Relaxed structures: Fm-3m Al(100) on R-3 In6WO12(11-20)

12 cells of Al(100) on 2 of In6WO12(11-20), with [01-2] along [0001]; the film is strained by +4.7% and −1.3% in the plane and −1.5% along its normal. The learned potential PET-MAD placed the film on the substrate, for up to three pairs of terminations. DFT then relaxed up to 6 Å on each side of the interface, with the rest of the substrate held and the rest of the film rigid, and the same atoms of each slab alone.

The interface (Al72In48O96W8), relaxed in r2SCAN+rVV10:
224
Lattice="4.2763 7.8605 0 -8.2072 7.8605 0 0 0 44.8" pbc="T T F"
O -5.174 6.941 7.295
O 1.068 6.941 7.295
In -4.378 8.882 7.576
In 1.864 8.882 7.576
O -1.446 2.816 7.716
O -3.412 10.676 7.716
O -6.296 9.397 8.046
O -0.054 9.397 8.046
O -1.731 5.465 8.136
In -7.069 7.38 8.142
In -0.827 7.38 8.142
O -3.697 13.326 8.136
In -3.826 5.689 8.449
In 2.416 5.689 8.449
O -2.87 7.827 8.441
O 3.371 7.827 8.441
O 0.695 4.392 8.562
O -1.271 12.252 8.562
W -0.941 3.903 9.115
W -2.907 11.764 9.115
O -2.933 3.826 9.741
O -4.899 11.687 9.741
In -6.288 10.033 10.064
In -0.047 10.033 10.064
O -0.354 2.429 10.172
O -7.09 7.924 10.212
O -0.848 7.924 10.212
O -2.319 10.289 10.172
O -4.121 6.324 10.405
O 2.121 6.324 10.405
In -2.885 8.172 10.671
In 3.357 8.172 10.671
O -0.801 4.948 10.816
O -2.766 12.808 10.816
O -4.765 8.834 11.188
O 1.477 8.834 11.188
In -5.947 6.832 11.499
In 0.295 6.832 11.499
In -3.162 4.923 11.698
In -5.127 12.784 11.698
O -6.374 10.904 11.984
O -0.132 10.904 11.984
O -2.331 6.852 12.388
O -4.296 14.713 12.388
In -0.04 3.641 12.639
In -2.005 11.502 12.639
O -5.091 5.54 12.853
O 1.151 5.54 12.853
O -0.639 1.555 13.048
O -2.605 9.415 13.048
O -2.072 3.898 13.136
In -4.883 9.672 13.123
In 1.359 9.672 13.123
O -4.038 11.759 13.136
O -6.413 8.091 13.327
O -0.172 8.091 13.327
W 0 0 13.987
W -1.965 7.861 13.987
O -3.759 7.63 14.647
O 2.482 7.63 14.647
O 0.107 3.962 14.837
O -1.859 11.823 14.837
In -5.29 6.05 14.85
In 0.952 6.05 14.85
O -1.326 6.306 14.926
O -3.292 14.167 14.926
O -5.082 10.181 15.12
O 1.16 10.181 15.12
In -1.925 4.219 15.334
In -3.891 12.08 15.334
O 0.365 1.008 15.586
O -1.6 8.869 15.586
O -3.797 4.836 15.971
O 2.445 4.836 15.971
In 1.274 2.926 16.198
In -0.691 10.787 16.198
In -4.222 8.864 16.524
In 2.02 8.865 16.524
O -5.393 6.955 16.751
O 0.849 6.955 16.751
O -1.348 2.922 17.136
O -3.313 10.783 17.136
In -7.264 7.571 17.388
In -1.023 7.571 17.388
O -6.073 9.47 17.602
O 0.168 9.47 17.602
O -1.622 5.485 17.796
O -3.587 13.345 17.796
In -3.9 5.741 17.872
In 2.341 5.741 17.872
O -3.055 7.828 17.885
O 3.187 7.828 17.885
O 0.811 4.161 18.075
O -1.154 12.022 18.075
W -0.983 3.93 18.735
W -2.948 11.791 18.735
O -2.777 3.699 19.395
O -4.742 11.56 19.395
O -7.118 7.893 19.586
O -0.876 7.893 19.586
In -6.272 9.98 19.599
In -0.03 9.98 19.599
O -0.344 2.376 19.674
O -2.309 10.236 19.674
O -4.099 6.25 19.868
O 2.143 6.251 19.868
In -2.908 8.15 20.083
In 3.334 8.15 20.083
O -2.588 12.799 20.334
O -0.572 4.902 20.351
O 1.483 8.775 20.735
O -4.816 8.736 20.763
In -5.899 6.822 20.858
In 0.227 6.87 21.022
In -3.206 4.973 21.287
In -5.308 12.73 21.266
O -6.392 10.853 21.521
O -0.125 10.959 21.467
O -2.191 6.835 21.729
O -4.254 14.666 21.939
In -2.008 11.508 22.132
In -0.016 3.707 22.216
O -5.129 5.605 22.349
O 1.161 5.579 22.446
O -2.623 9.422 22.45
O -0.72 1.585 22.581
In 1.274 9.753 22.598
O -4.057 11.786 22.638
O -2.089 3.918 22.699
In -4.799 9.652 22.695
O -0.201 8.217 22.774
O -6.525 8.343 22.972
W -0.043 0.05 23.339
W -1.976 7.823 23.443
O -3.761 7.533 23.882
O -1.316 6.253 24.213
O 2.478 7.654 24.211
O -1.754 11.843 24.294
O 0.209 3.77 24.377
In -5.209 6.061 24.398
In 1 5.895 24.6
O -3.119 14.4 24.584
O -4.836 10.015 24.748
O 1.359 10.129 24.691
In -3.924 12.072 24.781
In -1.825 4.261 24.894
O -1.633 8.807 25.032
O -0.06 1.006 25.462
Al 2.349 8.888 25.555
O -3.766 5.081 25.7
In -0.548 10.832 25.742
Al -7.601 7.336 26.19
In 1.012 3.004 26.303
Al -4.53 9.446 26.374
Al -2.02 8.37 26.751
O -4.698 14.276 26.858
Al -3.163 5.907 27.209
Al -0.314 6.302 27.263
Al -4.887 12.475 27.289
Al -2.532 10.989 27.608
Al -1.618 3.461 27.709
Al -5.599 7.422 27.723
Al 0.569 9.142 27.721
Al 2.342 7.254 27.926
Al -1.652 13.127 29.436
Al -5.829 9.364 29.545
Al 0.44 11.307 29.47
Al 0.312 3.347 29.578
Al -1.709 5.427 29.568
Al -3.707 7.324 29.584
Al -1.686 9.321 29.576
Al 2.54 9.287 29.647
Al -3.583 15.255 29.573
Al 2.309 5.299 29.723
Al 0.319 7.318 29.725
Al -3.872 11.327 29.738
Al -3.867 5.367 31.538
Al 0.281 1.434 31.602
Al -1.802 3.423 31.553
Al 0.298 5.327 31.621
Al -5.858 7.341 31.561
Al 2.424 7.336 31.623
Al -1.723 7.359 31.626
Al -3.784 9.284 31.587
Al 0.368 9.348 31.577
Al -1.702 11.271 31.6
Al -3.725 13.295 31.586
Al -5.853 11.249 31.668
Al 0.289 3.404 33.6
Al -1.763 5.369 33.6
Al 2.398 5.369 33.6
Al -3.815 7.335 33.6
Al 0.346 7.335 33.6
Al -5.867 9.3 33.6
Al -1.705 9.3 33.6
Al 2.456 9.3 33.6
Al -3.757 11.265 33.6
Al 0.404 11.265 33.6
Al -1.648 13.23 33.6
Al -3.7 15.195 33.6
Al 0.259 1.439 35.583
Al -1.793 3.404 35.583
Al -3.845 5.369 35.583
Al 0.316 5.369 35.583
Al -5.897 7.334 35.583
Al -1.736 7.334 35.583
Al 2.426 7.334 35.583
Al -3.787 9.299 35.583
Al 0.374 9.299 35.583
Al -5.839 11.264 35.583
Al -1.678 11.264 35.583
Al -3.73 13.23 35.583
Al 0.288 3.402 37.592
Al -1.763 5.368 37.592
Al 2.398 5.368 37.592
Al -3.815 7.333 37.592
Al 0.346 7.333 37.592
Al -5.867 9.298 37.592
Al -1.706 9.298 37.592
Al 2.455 9.298 37.592
Al -3.758 11.263 37.592
Al 0.403 11.263 37.592
Al -1.648 13.228 37.592
Al -3.7 15.193 37.592

The strained slab of Fm-3m Al(100) alone (Al72), relaxed in r2SCAN+rVV10:
72
Lattice="4.2763 7.8605 0 -8.2072 7.8605 0 0 0 23.04" pbc="T T F"
Al 0.283 1.457 6.527
Al -1.768 3.422 6.527
Al -3.82 5.387 6.527
Al 0.341 5.387 6.527
Al -5.872 7.353 6.527
Al -1.711 7.353 6.527
Al 2.45 7.353 6.527
Al -3.763 9.318 6.527
Al 0.398 9.318 6.527
Al -5.814 11.283 6.527
Al -1.653 11.283 6.527
Al -3.705 13.248 6.527
Al 0.312 3.422 8.505
Al -1.74 5.387 8.505
Al 2.421 5.387 8.505
Al -3.792 7.353 8.505
Al 0.369 7.353 8.505
Al -5.844 9.318 8.505
Al -1.683 9.318 8.505
Al 2.479 9.318 8.505
Al -3.734 11.283 8.505
Al 0.427 11.283 8.505
Al -1.625 13.248 8.505
Al -3.677 15.213 8.505
Al 0.282 1.458 10.523
Al -1.77 3.423 10.523
Al -3.821 5.388 10.523
Al 0.34 5.388 10.523
Al -5.873 7.353 10.523
Al -1.712 7.353 10.523
Al 2.449 7.353 10.523
Al -3.764 9.318 10.523
Al 0.398 9.318 10.523
Al -5.816 11.283 10.523
Al -1.654 11.283 10.523
Al -3.706 13.248 10.523
Al 0.31 3.423 12.519
Al -1.742 5.388 12.519
Al 2.42 5.388 12.519
Al -3.793 7.353 12.519
Al 0.368 7.353 12.519
Al -5.845 9.319 12.519
Al -1.684 9.319 12.519
Al 2.477 9.319 12.519
Al -3.736 11.284 12.519
Al 0.425 11.284 12.519
Al -1.627 13.249 12.519
Al -3.678 15.214 12.519
Al 0.28 1.458 14.502
Al -1.772 3.423 14.502
Al -3.824 5.388 14.502
Al 0.337 5.388 14.502
Al -5.875 7.353 14.502
Al -1.714 7.353 14.502
Al 2.447 7.353 14.502
Al -3.766 9.318 14.502
Al 0.395 9.318 14.502
Al -5.818 11.283 14.502
Al -1.657 11.283 14.502
Al -3.708 13.248 14.502
Al 0.31 3.421 16.511
Al -1.742 5.386 16.511
Al 2.419 5.386 16.511
Al -3.794 7.352 16.511
Al 0.367 7.352 16.511
Al -5.846 9.317 16.511
Al -1.685 9.317 16.511
Al 2.477 9.317 16.511
Al -3.736 11.282 16.511
Al 0.425 11.282 16.511
Al -1.627 13.247 16.511
Al -3.679 15.212 16.511
